Relaxed surfaces of ZnCdGe2As4 (I-42m)

Miller indices refer to the conventional cell with roughly a = 5.8 Å, c = 11.3 Å. A slab's termination, or an adsorbate's site, needn't be the most stable one. Unless it was free, the lattice is the bulk crystal's, which may come from another functional.

A (001) slab (12 As, 3 Cd, 6 Ge and 3 Zn atoms), relaxed in r2SCAN+rVV10 with the first 14 atoms held:
24
Lattice="5.6864 0 0 0 5.6864 0 0 0 31.9079" pbc="T T F"
As 4.196 1.491 11.544
As 1.491 4.196 11.544
Cd 0 0 13.033
Zn 2.843 2.843 13.033
As 1.491 1.491 14.522
As 4.196 4.196 14.522
Ge 2.843 0 15.954
Ge 0 2.843 15.954
As 4.334 1.352 17.386
As 1.352 4.334 17.386
Zn 0 0 18.875
Cd 2.843 2.843 18.875
As 1.352 1.352 20.364
As 4.334 4.334 20.364
Zn 0 0 8.301
As 1.613 1.613 8.589
As 4.074 4.074 8.589
Ge 2.843 0 10.094
Ge 0 2.843 10.094
Ge 2.843 0 21.816
Ge 0 2.843 21.816
As 3.963 1.724 23.291
As 1.724 3.963 23.291
Cd 0 0 23.813

A (001) slab (24 As, 6 Cd, 12 Ge and 6 Zn atoms), relaxed in r2SCAN+rVV10 with the first 24 atoms held:
48
Lattice="5.6864 0 0 0 11.3729 0 0 0 30.419" pbc="T T F"
Cd 0 0 11.544
Zn 2.843 2.843 11.544
Cd 0 5.686 11.544
Zn 2.843 8.53 11.544
As 4.196 1.491 13.033
As 1.491 4.196 13.033
As 4.196 7.177 13.033
As 1.491 9.882 13.033
Ge 2.843 0 14.465
Ge 0 2.843 14.465
Ge 2.843 5.686 14.465
Ge 0 8.53 14.465
As 1.352 1.352 15.898
As 4.334 4.334 15.898
As 1.352 7.039 15.898
As 4.334 10.02 15.898
Zn 0 0 17.386
Cd 2.843 2.843 17.386
Zn 0 5.686 17.386
Cd 2.843 8.53 17.386
As 4.334 1.352 18.875
As 1.352 4.334 18.875
As 4.334 7.039 18.875
As 1.352 10.02 18.875
As 4.79 0.896 7.174
As 0.896 4.791 7.174
As 4.79 6.583 7.174
As 0.896 10.477 7.174
Ge 2.843 0 8.615
Ge 0 2.844 8.615
Ge 2.843 5.687 8.615
Ge 0 8.53 8.615
As 1.528 1.528 10.063
As 4.158 4.158 10.063
As 1.528 7.215 10.063
As 4.158 9.845 10.063
Ge 2.845 0.007 20.317
Ge 5.679 2.841 20.317
Ge 2.845 5.694 20.317
Ge 5.679 8.528 20.317
As 1.319 1.307 21.794
As 4.379 4.367 21.794
As 1.319 6.993 21.794
As 4.379 10.054 21.794
Zn 2.585 3.101 22.597
Zn 2.585 8.787 22.597
Cd 0.874 4.813 23.505
Cd 0.874 10.499 23.505

A (102) slab (24 As, 6 Cd, 12 Ge and 6 Zn atoms), relaxed in r2SCAN+rVV10:
48
Lattice="5.6864 0 0 0 16.3061 0 0 0 24.706" pbc="T T F"
As 4.569 10.324 6.794
As 4.272 1.982 7.005
As 3.951 6.532 7.146
As 4.101 14.454 7.188
Cd 5.284 4.31 7.592
Zn 5.374 12.437 7.672
Ge 5.402 0.105 7.839
Ge 5.405 8.368 7.785
Cd 3.035 10.37 8.948
Zn 2.993 2.247 9.105
As 1.626 0.198 9.264
As 1.54 4.225 9.318
As 1.437 12.43 9.308
Ge 2.898 14.387 9.332
Ge 2.904 6.265 9.361
As 1.494 8.304 9.425
As 4.222 2.369 11.252
Ge 0.097 4.271 11.348
As 4.461 6.365 11.292
As 4.326 10.418 11.295
Cd 0.046 0.278 11.365
Zn 0.049 8.457 11.404
Ge 0.084 12.402 11.387
As 4.316 14.4 11.351
Cd 2.889 6.334 13.341
Ge 2.927 10.516 13.319
Zn 2.893 14.461 13.302
As 1.618 0.247 13.414
Ge 2.94 2.341 13.358
As 1.473 8.518 13.355
As 1.483 12.5 13.411
As 1.379 4.243 13.454
Ge 0.061 0.346 15.345
As 4.338 14.614 15.281
As 4.383 2.387 15.388
As 4.469 6.414 15.442
Ge 0.054 8.531 15.374
As 4.28 10.488 15.399
Zn 0.15 4.364 15.601
Cd 0.192 12.548 15.758
Ge 2.559 6.506 16.867
Ge 2.561 14.549 16.921
Zn 2.531 10.481 17.034
Cd 2.441 2.302 17.114
As 1.258 8.463 17.518
As 1.108 0.079 17.56
As 1.429 4.63 17.701
As 1.726 12.593 17.912

A (103) slab (32 As, 8 Cd, 16 Ge and 8 Zn atoms), relaxed in r2SCAN+rVV10:
64
Lattice="5.6864 0 0 0 20.6776 0 0 0 27.234" pbc="T T F"
As 3.888 2.247 7.261
Ge 5.6 4.095 7.704
Zn 5.508 0.75 7.873
As 3.99 5.931 7.953
As 1.45 15.744 8.095
As 2.105 11.712 8.21
Ge 2.815 13.949 8.82
Cd 5.256 7.83 8.998
Cd 2.576 17.888 8.961
As 1.458 20.316 9.096
As 3.893 10.309 9.288
Ge 2.834 1.777 9.417
As 1.406 3.739 9.765
Ge 0.15 11.805 9.923
Zn 2.853 5.701 10.093
As 4.739 13.976 10.172
Zn 0.319 16.077 10.316
As 1.414 7.679 10.846
As 4.441 17.914 10.765
Ge 0.027 19.999 11.09
As 4.256 1.305 11.39
Ge 2.795 9.64 11.44
Cd 5.615 3.486 11.862
As 1.384 11.52 12.004
Cd 2.971 13.569 12.103
As 4.037 5.481 12.299
As 1.517 15.695 12.413
Ge 5.646 7.264 12.843
Ge 2.991 17.616 12.785
As 1.564 19.66 13.006
Zn 2.801 1.037 13.292
As 4.307 9.271 13.331
As 1.463 2.98 13.903
Zn 5.645 11.214 13.942
As 4.407 13.269 14.228
Ge 2.803 4.987 14.391
Ge 0.148 15.313 14.449
As 4.36 17.233 14.821
As 1.194 6.77 14.935
Cd 0.127 19.36 15.131
As 4.227 0.731 15.23
Cd 2.772 8.765 15.372
Ge 5.639 2.611 15.794
As 1.413 10.946 15.844
Ge 2.87 12.929 16.144
As 4.258 4.572 16.388
As 1.597 15.015 16.469
Zn 3.162 16.852 16.918
Zn 0.009 6.55 17.141
As 1.896 18.953 17.062
Ge 2.994 0.446 17.311
As 4.249 8.512 17.469
Ge 5.677 10.474 17.817
As 1.049 1.942 17.946
As 4.301 12.613 18.138
Cd 2.413 4.421 18.236
Cd 5.42 15.04 18.273
Ge 5.658 18.979 18.414
As 4.949 0.539 19.024
As 4.293 17.184 19.139
As 1.147 6.32 19.281
Zn 2.665 11.501 19.361
Ge 2.757 8.156 19.53
As 1.045 10.004 19.973
